Relaxed structures: Pm-3m TbMg(100) on F-43m ZnSe(100)

9 cells of TbMg(100) on 8 of ZnSe(100), with [001] along [001]; the film is strained by −0.7% and −0.7% in the plane and +0.9% along its normal. The learned potential PET-MAD placed the film on the substrate, for up to three pairs of terminations. DFT then relaxed up to 6 Å on each side of the interface, with the rest of the substrate held and the rest of the film rigid, and the same atoms of each slab alone.

The strained slab of Pm-3m TbMg(100) alone (36 Mg and 36 Tb atoms), relaxed in r2SCAN+rVV10:
72
Lattice="7.9828 7.9828 0 -7.9828 7.9828 0 0 0 26.88" pbc="T T F"
Tb 0.5 3.52 6.861
Tb -2.161 6.181 6.861
Tb 3.161 6.181 6.861
Tb -4.822 8.842 6.861
Tb 0.5 8.842 6.861
Tb 5.822 8.842 6.861
Tb -2.161 11.503 6.861
Tb 3.161 11.503 6.861
Tb 0.5 14.164 6.861
Mg 0.5 0.859 8.68
Mg -2.161 3.52 8.68
Mg 3.161 3.52 8.68
Mg -4.822 6.181 8.68
Mg 0.5 6.181 8.68
Mg 5.822 6.181 8.68
Mg -2.161 8.842 8.68
Mg 3.161 8.842 8.68
Mg 0.5 11.503 8.68
Tb 0.5 3.52 10.536
Tb -2.161 6.181 10.536
Tb 3.161 6.181 10.536
Tb -4.822 8.842 10.536
Tb 0.5 8.842 10.536
Tb 5.822 8.842 10.536
Tb -2.161 11.503 10.536
Tb 3.161 11.503 10.536
Tb 0.5 14.164 10.536
Mg 0.5 0.859 12.431
Mg -2.161 3.52 12.431
Mg 3.161 3.52 12.431
Mg -4.822 6.181 12.431
Mg 0.5 6.181 12.431
Mg 5.822 6.181 12.431
Mg -2.161 8.842 12.431
Mg 3.161 8.842 12.431
Mg 0.5 11.503 12.431
Tb 0.5 3.52 14.343
Tb -2.161 6.181 14.343
Tb 3.161 6.181 14.343
Tb -4.822 8.842 14.343
Tb 0.5 8.842 14.343
Tb 5.822 8.842 14.343
Tb -2.161 11.503 14.343
Tb 3.161 11.503 14.343
Tb 0.5 14.164 14.343
Mg 0.502 0.859 16.24
Mg -2.159 3.52 16.24
Mg 3.163 3.52 16.24
Mg -4.82 6.181 16.24
Mg 0.502 6.181 16.24
Mg 5.824 6.181 16.24
Mg -2.159 8.842 16.24
Mg 3.163 8.842 16.24
Mg 0.502 11.503 16.24
Tb 0.501 3.518 18.172
Tb -2.16 6.179 18.172
Tb 3.162 6.179 18.172
Tb -4.821 8.84 18.172
Tb 0.501 8.84 18.172
Tb 5.822 8.84 18.172
Tb -2.16 11.501 18.172
Tb 3.162 11.501 18.172
Tb 0.501 14.162 18.172
Mg 0.502 0.858 20.143
Mg -2.158 3.519 20.143
Mg 3.163 3.519 20.143
Mg -4.819 6.179 20.143
Mg 0.502 6.179 20.143
Mg 5.824 6.179 20.143
Mg -2.158 8.841 20.143
Mg 3.163 8.841 20.143
Mg 0.503 11.501 20.143

The interface (36 Mg, 56 Se, 36 Tb and 56 Zn atoms), relaxed in r2SCAN+rVV10:
184
Lattice="7.9828 7.9828 0 -7.9828 7.9828 0 0 0 46.08" pbc="T T F"
Zn 1.99 2.002 6.606
Zn -2.001 5.994 6.606
Zn 5.981 5.994 6.606
Zn 1.99 9.985 6.606
Se -0.246 1.996 6.729
Se -4.238 5.988 6.729
Se 0.238 5.988 6.725
Se 3.745 5.988 6.729
Se -3.754 9.979 6.725
Se -0.246 9.979 6.729
Se 4.229 9.979 6.725
Se 0.238 13.97 6.725
Zn -0.005 3.993 8.192
Zn 3.988 3.991 8.191
Zn -3.996 7.985 8.192
Zn -0.004 7.982 8.191
Zn 3.987 7.985 8.192
Zn 7.979 7.982 8.191
Zn -0.005 11.976 8.192
Zn 3.988 11.974 8.191
Se -2 4.002 9.621
Se 1.991 3.98 9.62
Se -5.991 7.994 9.621
Se -2.001 7.972 9.62
Se 1.992 7.994 9.621
Se 5.982 7.972 9.62
Se -2 11.985 9.621
Se 1.991 11.963 9.62
Zn -1.996 1.996 11.032
Zn 1.996 1.996 11.032
Zn -5.987 5.987 11.032
Zn -1.996 5.987 11.032
Zn 1.996 5.987 11.032
Zn 5.987 5.987 11.032
Zn -1.996 9.979 11.032
Zn 1.996 9.979 11.032
Se 0 1.996 12.443
Se -3.991 5.987 12.443
Se 0 5.987 12.443
Se 3.991 5.987 12.443
Se -3.991 9.979 12.443
Se 0 9.979 12.443
Se 3.991 9.979 12.443
Se 0 13.97 12.443
Zn 0 0 13.854
Zn -3.991 3.991 13.854
Zn 0 3.991 13.854
Zn 3.991 3.991 13.854
Zn -3.991 7.983 13.854
Zn 0 7.983 13.854
Zn 3.991 7.983 13.854
Zn 0 11.974 13.854
Se -1.996 3.991 15.266
Se 1.996 3.991 15.266
Se -5.987 7.983 15.266
Se -1.996 7.983 15.266
Se 1.996 7.983 15.266
Se 5.987 7.983 15.266
Se -1.996 11.974 15.266
Se 1.996 11.974 15.266
Zn -1.996 1.996 16.677
Zn 1.996 1.996 16.677
Zn -5.987 5.987 16.677
Zn -1.996 5.987 16.677
Zn 1.996 5.987 16.677
Zn 5.987 5.987 16.677
Zn -1.996 9.979 16.677
Zn 1.996 9.979 16.677
Se 0 1.996 18.088
Se -3.991 5.987 18.088
Se 0 5.987 18.088
Se 3.991 5.987 18.088
Se -3.991 9.979 18.088
Se 0 9.979 18.088
Se 3.991 9.979 18.088
Se 0 13.97 18.088
Zn -3.888 3.999 19.475
Zn 0.021 4.012 19.51
Zn 3.95 4.007 19.517
Zn -3.917 7.976 19.476
Zn 0.05 7.968 19.518
Zn 3.975 7.963 19.51
Zn 7.884 7.975 19.475
Zn -0.065 11.981 19.475
Se -6.005 7.97 20.747
Se 2.02 11.987 20.751
Se 1.978 4.176 20.926
Se 2.02 7.794 20.926
Se -1.958 4.066 20.997
Se -1.965 7.882 20.955
Se 5.955 7.904 20.997
Se -2.018 12.072 20.954
Zn 1.883 2.038 21.976
Zn 2.121 9.931 21.971
Zn -5.985 5.99 22.112
Zn -1.991 1.993 22.249
Zn -1.989 9.978 22.156
Zn -2.063 5.992 22.599
Zn -1.921 13.959 22.6
Zn 1.997 5.959 23.077
Se 0.136 9.839 23.471
Se -4.113 10.115 23.469
Se 0.065 1.885 23.657
Se 3.936 10.072 23.658
Se -4.25 6.101 23.779
Se 0.265 13.853 23.781
Zn 1.855 3.658 24.479
Zn 2.134 8.28 24.452
Se -0.79 5.898 24.818
Se 4.78 6.057 24.814
Zn -3.238 8.556 25.158
Zn -0.757 11.38 25.169
Tb -6.232 8.137 25.332
Tb 2.234 11.813 25.298
Tb 1.995 5.978 26.039
Tb -0.494 8.539 26.009
Tb -3.494 11.398 26.012
Tb -0.718 3.277 26.055
Tb 4.691 8.672 26.059
Tb -3.272 5.974 26.385
Tb -0.725 13.965 26.383
Mg -0.563 0.683 27.938
Mg 1.922 3.186 27.87
Mg -3.407 8.694 27.903
Mg 2.06 8.765 27.88
Mg -0.587 11.242 27.907
Mg 4.54 11.27 27.937
Mg 1.993 13.954 27.947
Mg -0.614 5.936 28.1
Mg 4.601 6.017 28.105
Tb 1.992 5.974 29.848
Tb -5.971 8.611 29.831
Tb -0.691 8.607 29.826
Tb -3.309 11.326 29.826
Tb 1.973 11.322 29.838
Tb -0.703 3.337 29.856
Tb -3.304 5.998 29.934
Tb 4.686 8.616 29.859
Tb -0.694 13.938 29.935
Mg 1.992 3.315 31.746
Mg -0.669 5.976 31.746
Mg 4.653 5.976 31.746
Mg -3.33 8.636 31.746
Mg 1.992 8.636 31.746
Mg 7.314 8.636 31.746
Mg -0.669 11.297 31.746
Mg 4.653 11.297 31.746
Mg 1.992 13.958 31.746
Tb -0.669 3.315 33.657
Tb -3.33 5.976 33.657
Tb 1.992 5.976 33.657
Tb -5.991 8.636 33.657
Tb -0.669 8.636 33.657
Tb 4.653 8.636 33.657
Tb -3.33 11.297 33.657
Tb 1.992 11.297 33.657
Tb -0.669 13.958 33.657
Mg 1.994 3.315 35.554
Mg -0.667 5.976 35.554
Mg 4.655 5.976 35.554
Mg -3.328 8.637 35.554
Mg 1.994 8.637 35.554
Mg 7.316 8.637 35.554
Mg -0.667 11.297 35.554
Mg 4.655 11.298 35.554
Mg 1.994 13.959 35.554
Tb -0.668 3.313 37.486
Tb -3.329 5.974 37.486
Tb 1.993 5.974 37.486
Tb -5.99 8.635 37.486
Tb -0.668 8.635 37.486
Tb 4.654 8.635 37.486
Tb -3.329 11.296 37.486
Tb 1.993 11.296 37.486
Tb -0.668 13.957 37.486
Mg 1.995 3.313 39.458
Mg -0.666 5.974 39.458
Mg 4.656 5.974 39.458
Mg -3.327 8.635 39.458
Mg 1.995 8.635 39.458
Mg 7.316 8.635 39.458
Mg -0.666 11.296 39.458
Mg 4.656 11.296 39.458
Mg 1.995 13.957 39.458

The interface (36 Mg, 56 Se, 36 Tb and 56 Zn atoms), relaxed in r2SCAN+rVV10:
184
Lattice="7.9828 7.9828 0 -7.9828 7.9828 0 0 0 48" pbc="T T F"
Se -0.01 1.993 6.807
Se -4.001 5.985 6.807
Se 3.981 5.985 6.807
Se -0.01 9.976 6.807
Zn -0.003 0.492 8.533
Zn 0 3.499 8.53
Zn -3.995 4.484 8.533
Zn 3.988 4.484 8.533
Zn -3.992 7.491 8.53
Zn 3.991 7.49 8.53
Zn -0.003 8.475 8.533
Zn -0.001 11.482 8.53
Se -1.997 3.993 9.85
Se 1.991 3.994 9.853
Se -5.989 7.984 9.85
Se -2.001 7.985 9.853
Se 1.994 7.984 9.85
Se 5.982 7.985 9.853
Se -1.997 11.976 9.85
Se 1.991 11.976 9.853
Zn -1.974 5.989 11.28
Zn 1.976 5.99 11.282
Zn -5.965 9.981 11.28
Zn -2.016 9.982 11.282
Zn 2.018 9.981 11.28
Zn 5.967 9.982 11.282
Zn -1.974 13.972 11.28
Zn 1.976 13.973 11.282
Se 0 1.996 12.687
Se -3.991 5.987 12.687
Se 0 5.987 12.687
Se 3.991 5.987 12.687
Se -3.991 9.979 12.687
Se 0 9.979 12.687
Se 3.991 9.979 12.687
Se 0 13.97 12.687
Zn 0 0 14.098
Zn -3.991 3.991 14.098
Zn 0 3.991 14.098
Zn 3.991 3.991 14.098
Zn -3.991 7.983 14.098
Zn 0 7.983 14.098
Zn 3.991 7.983 14.098
Zn 0 11.974 14.098
Se -1.996 3.991 15.509
Se 1.996 3.991 15.509
Se -5.987 7.983 15.509
Se -1.996 7.983 15.509
Se 1.996 7.983 15.509
Se 5.987 7.983 15.509
Se -1.996 11.974 15.509
Se 1.996 11.974 15.509
Zn -1.996 1.996 16.92
Zn 1.996 1.996 16.92
Zn -5.987 5.987 16.92
Zn -1.996 5.987 16.92
Zn 1.996 5.987 16.92
Zn 5.987 5.987 16.92
Zn -1.996 9.979 16.92
Zn 1.996 9.979 16.92
Se 0 1.996 18.332
Se -3.991 5.987 18.332
Se 0 5.987 18.332
Se 3.991 5.987 18.332
Se -3.991 9.979 18.332
Se 0 9.979 18.332
Se 3.991 9.979 18.332
Se 0 13.97 18.332
Zn 0 0 19.743
Zn -3.991 3.991 19.743
Zn 0 3.991 19.743
Zn 3.991 3.991 19.743
Zn -3.991 7.983 19.743
Zn 0 7.983 19.743
Zn 3.991 7.983 19.743
Zn 0 11.974 19.743
Se -1.989 4.012 21.116
Se 1.995 7.943 21.145
Se -5.99 8.039 21.12
Se -1.997 11.936 21.115
Se 2.006 3.995 21.17
Se -1.985 7.99 21.188
Se 5.992 7.978 21.183
Se 1.998 11.948 21.157
Zn -1.954 2.062 22.546
Zn -6 6.044 22.464
Zn -1.988 13.884 22.533
Zn 1.96 1.993 22.598
Zn -1.929 5.948 22.569
Zn 2.056 5.991 22.603
Zn 2.004 9.906 22.551
Zn -2.019 10.02 22.591
Se -3.997 6.055 23.877
Se 4.019 9.944 23.939
Se 0.035 13.948 23.901
Se -0.003 2.195 24.024
Se 4.048 5.884 24.018
Se 0.052 6.002 24.034
Se -4.014 9.915 24.046
Se 0.008 10.014 24.015
Zn 7.378 8.058 25.039
Zn 0.984 11.969 25.136
Zn 3.479 12.055 25.11
Zn 4.876 7.956 25.168
Zn -3.168 7.917 25.298
Zn -0.665 8.032 25.317
Zn 3.261 3.865 25.372
Zn 0.423 4.225 25.708
Se -6.739 7.946 26.963
Se 3.15 7.833 27.07
Se -2.977 4.046 27.16
Se -1.601 13.002 27.169
Mg -1.749 6.416 27.258
Mg 2.744 10.694 27.462
Mg 1.623 2.781 27.573
Mg 6.34 7.833 27.551
Mg 3.727 5.255 27.7
Mg -1.679 10.383 27.655
Mg 1.029 13.307 27.674
Mg 0.669 8.349 27.852
Mg -4.166 8.354 27.898
Tb -1.646 2.905 29.433
Tb -4.192 5.362 29.589
Tb 0.897 5.463 29.616
Tb -6.943 8.175 29.782
Tb 3.607 8.166 29.814
Tb -1.689 8.159 29.983
Tb -4.244 10.791 30.047
Tb -1.65 13.385 29.975
Tb 0.914 10.804 30.051
Mg 0.929 2.855 31.649
Mg -1.643 5.383 31.63
Mg 6.328 8.219 31.618
Mg 3.751 10.813 31.625
Mg 3.579 5.527 31.675
Mg -4.372 8.031 31.671
Mg 1.027 8.045 31.678
Mg 1.1 13.522 31.68
Mg -1.66 10.781 31.837
Tb -1.656 2.807 33.561
Tb -4.317 5.468 33.561
Tb 1.005 5.468 33.561
Tb -6.978 8.129 33.561
Tb -1.656 8.129 33.561
Tb 3.666 8.129 33.561
Tb -4.317 10.79 33.561
Tb 1.005 10.79 33.561
Tb -1.656 13.451 33.561
Mg 1.005 2.807 35.472
Mg -1.656 5.468 35.472
Mg 3.665 5.468 35.472
Mg -4.317 8.129 35.472
Mg 1.005 8.129 35.472
Mg 6.326 8.129 35.472
Mg -1.656 10.79 35.472
Mg 3.666 10.79 35.472
Mg 1.005 13.451 35.472
Tb -1.657 2.808 37.388
Tb -4.318 5.469 37.388
Tb 1.004 5.469 37.388
Tb -6.979 8.13 37.388
Tb -1.657 8.13 37.388
Tb 3.665 8.13 37.388
Tb -4.318 10.791 37.388
Tb 1.004 10.791 37.388
Tb -1.657 13.452 37.388
Mg 1.007 2.808 39.306
Mg -1.654 5.469 39.306
Mg 3.667 5.469 39.306
Mg -4.315 8.13 39.306
Mg 1.006 8.13 39.306
Mg 6.328 8.13 39.306
Mg -1.654 10.791 39.306
Mg 3.667 10.791 39.306
Mg 1.007 13.452 39.306
Tb -1.654 2.806 41.165
Tb -4.315 5.467 41.165
Tb 1.007 5.467 41.165
Tb -6.976 8.128 41.165
Tb -1.654 8.128 41.165
Tb 3.667 8.128 41.165
Tb -4.315 10.789 41.165
Tb 1.007 10.789 41.165
Tb -1.654 13.45 41.165

The strained slab of Pm-3m TbMg(100) alone (36 Mg and 36 Tb atoms), relaxed in r2SCAN+rVV10:
72
Lattice="7.9828 7.9828 0 -7.9828 7.9828 0 0 0 26.88" pbc="T T F"
Mg 1.049 2.814 6.713
Mg -1.622 5.474 6.697
Mg 3.707 5.471 6.708
Mg -4.282 8.142 6.713
Mg 1.051 8.146 6.705
Mg 6.372 8.149 6.709
Mg -1.623 10.802 6.707
Mg 3.708 10.803 6.71
Mg 1.054 13.467 6.709
Tb -1.615 2.82 8.747
Tb -4.275 5.48 8.746
Tb 1.043 5.484 8.742
Tb -1.612 8.139 8.742
Tb 3.705 8.141 8.742
Tb -4.277 10.801 8.747
Tb 1.045 10.801 8.742
Tb -1.614 13.463 8.742
Tb -6.938 8.141 8.75
Mg 3.705 5.481 10.649
Mg -1.616 10.801 10.649
Mg 1.044 2.822 10.651
Mg -1.616 5.481 10.652
Mg -4.274 8.14 10.651
Mg 1.045 8.142 10.65
Mg 6.364 8.14 10.651
Mg 3.705 10.801 10.65
Mg 1.044 13.461 10.651
Tb -1.617 2.819 12.544
Tb -4.278 5.48 12.544
Tb 1.044 5.48 12.544
Tb -6.939 8.141 12.544
Tb -1.617 8.141 12.544
Tb 3.705 8.141 12.544
Tb -4.278 10.802 12.544
Tb 1.044 10.802 12.544
Tb -1.617 13.463 12.544
Mg 1.044 2.819 14.455
Mg -1.617 5.48 14.455
Mg 3.705 5.48 14.455
Mg -4.278 8.141 14.455
Mg 1.044 8.141 14.455
Mg 6.366 8.141 14.455
Mg -1.617 10.802 14.455
Mg 3.705 10.802 14.455
Mg 1.044 13.463 14.455
Tb -1.618 2.82 16.371
Tb -4.279 5.481 16.371
Tb 1.043 5.481 16.371
Tb -6.94 8.142 16.371
Tb -1.618 8.142 16.371
Tb 3.704 8.142 16.371
Tb -4.279 10.803 16.371
Tb 1.043 10.803 16.371
Tb -1.618 13.464 16.371
Mg 1.046 2.82 18.289
Mg -1.615 5.481 18.289
Mg 3.707 5.481 18.289
Mg -4.276 8.142 18.289
Mg 1.046 8.142 18.289
Mg 6.368 8.142 18.289
Mg -1.615 10.803 18.289
Mg 3.707 10.803 18.289
Mg 1.046 13.464 18.289
Tb -1.615 2.818 20.148
Tb -4.276 5.479 20.148
Tb 1.046 5.479 20.148
Tb -6.937 8.14 20.148
Tb -1.615 8.14 20.148
Tb 3.707 8.14 20.148
Tb -4.276 10.801 20.148
Tb 1.046 10.801 20.148
Tb -1.615 13.462 20.148
